Relaxed point defects in Sb2Ca3 (Pnma)

Each is one defect in a periodic cell, named by the atoms that it adds and removes. Nearby atoms may have rearranged, and its site needn't be the most stable one. Unless it was free, the lattice is the bulk crystal's, which may come from another functional.

Na in place of one Ca atom (Ca35NaSb24, charge +1), relaxed in r2SCAN+rVV10:
60
Lattice="0 0 11.5534 12.1856 0 0 0 13.6726 0" pbc="T T T"
Sb 9.798 5.679 0.011
Sb 9.792 10.276 0.011
Sb 9.935 1.142 0.3
Ca 7.464 7.976 0.634
Ca 7.483 3.417 0.677
Ca 7.479 12.533 0.673
Ca 11.612 7.975 1.389
Ca 11.778 3.459 1.494
Ca 11.775 12.49 1.495
Na 2.938 1.136 2.137
Sb 6.035 1.138 2.233
Ca 2.772 5.702 2.2
Sb 5.966 5.702 2.189
Ca 2.77 10.248 2.2
Sb 5.966 10.249 2.191
Ca 8.86 5.704 3.426
Ca 8.859 10.25 3.428
Ca 8.821 1.14 3.481
Sb 12.081 5.769 3.552
Sb 12.078 10.178 3.554
Sb 0.495 1.139 3.789
Ca 5.449 3.425 4.265
Ca 5.52 7.974 4.326
Ca 5.446 12.526 4.269
Ca 1.408 3.739 5.23
Ca 1.441 7.973 5.16
Ca 1.403 12.21 5.232
Sb 3.257 1.139 5.702
Sb 8.456 3.402 5.694
Sb 8.432 7.977 5.714
Sb 8.454 12.555 5.697
Sb 3.764 5.712 5.871
Sb 3.758 10.234 5.871
Ca 10.843 1.138 6.379
Ca 10.704 5.729 6.39
Ca 10.703 10.217 6.392
Ca 6.718 1.141 7.19
Ca 6.673 5.681 7.224
Ca 6.669 10.268 7.225
Sb 0.054 7.973 7.944
Sb 0 3.437 7.978
Sb 12.184 12.513 7.981
Ca 3.297 7.973 8.134
Ca 3.24 3.431 8.168
Ca 3.236 12.516 8.169
Sb 6.216 3.348 9.325
Ca 9.416 3.411 9.325
Sb 6.207 7.976 9.335
Ca 9.397 7.975 9.282
Ca 9.41 12.542 9.32
Sb 6.207 12.603 9.322
Ca 0.577 1.139 10.102
Ca 0.541 5.716 10.067
Ca 0.537 10.234 10.069
Ca 4.728 5.689 10.874
Ca 4.727 10.261 10.877
Ca 4.678 1.14 10.976
Sb 2.406 3.467 11.419
Sb 2.403 12.48 11.423
Sb 2.381 7.973 11.525
